Relaxed point defects in SrLa3Al4O12 (Im-3m)

Each is one defect in a periodic cell, named by the atoms that it adds and removes. Nearby atoms may have rearranged, and its site needn't be the most stable one. Unless it was free, the lattice is the bulk crystal's, which may come from another functional.

One O vacancy (Al16La12O47Sr4), relaxed in r2SCAN:
79
Lattice="-7.5813 -7.5813 0 -7.5813 0 7.5813 15.1627 15.1627 -15.1627" pbc="T T T"
O 5.739 7.644 -13.25
O 5.664 5.717 -11.369
O 5.88 9.468 -11.438
O 9.283 9.468 -11.438
O 9.496 13.287 -11.369
La 11.333 15.138 -11.347
O 1.914 3.794 -9.457
Al 1.899 5.694 -9.469
Al 5.673 5.687 -9.476
O 5.687 7.588 -9.498
O 3.794 9.433 -9.492
Al 5.705 9.481 -9.473
Al 9.458 9.481 -9.473
O 3.789 5.737 -9.426
O 7.581 9.532 -9.422
Sr 0 0.02 -7.561
La 0 3.78 -7.558
La 3.752 3.815 -7.606
O 1.898 5.672 -7.575
La 3.825 7.57 -7.592
O 5.631 9.498 -7.577
O 5.683 13.253 -7.575
Al -1.879 1.9 -5.682
O 0 1.886 -5.696
Al 1.879 1.9 -5.682
O -1.836 3.797 -5.701
O 1.836 3.797 -5.701
Al -1.883 5.695 -5.682
Al 1.883 5.695 -5.682
O 3.794 5.67 -5.73
O 1.842 7.644 -5.668
O 5.631 7.586 -5.664
Al 2.084 9.488 -5.674
O 3.839 9.509 -5.654
O 0 5.692 -5.628
O -1.914 -1.876 -3.788
La -3.752 -0.025 -3.766
La 0 0.023 -3.801
O -1.836 1.881 -3.785
O 1.836 1.881 -3.785
Sr -3.761 3.81 -3.771
La 0 3.77 -3.812
Sr 3.761 3.81 -3.771
O 1.917 5.717 -3.788
La 0 7.503 -3.709
O -5.664 -3.788 -1.864
Al -5.673 -1.894 -1.894
Al -1.899 -1.888 -1.888
O -1.898 0.007 -1.909
O -3.794 1.852 -1.911
Al -1.883 1.899 -1.886
Al 1.883 1.899 -1.886
O 0 1.954 -1.89
O -1.917 3.793 -1.864
O 0 5.647 -1.934
O 1.895 7.588 -1.916
O -3.789 -1.845 -1.845
La 0 3.873 -0.078
O -5.687 -1.916 0.007
La -3.825 -0.011 -0.011
O -5.631 1.917 0.004
O -1.895 5.665 0.007
O -5.739 -5.668 0.062
O -1.842 1.913 0.062
O -9.283 -3.856 1.886
O -5.88 -3.856 1.886
Al -9.458 -1.892 1.899
Al -5.705 -1.892 1.899
O -3.794 -1.911 1.852
O -5.631 0.004 1.917
O -3.839 1.927 1.927
Al -2.084 1.907 1.907
O -7.581 -1.841 1.951
La -7.581 -3.717 3.864
O -9.496 -3.788 5.706
O -7.581 -1.93 5.651
O -5.683 0.007 5.672
Sr -7.581 -0.057 7.525
La -11.333 -3.766 7.556
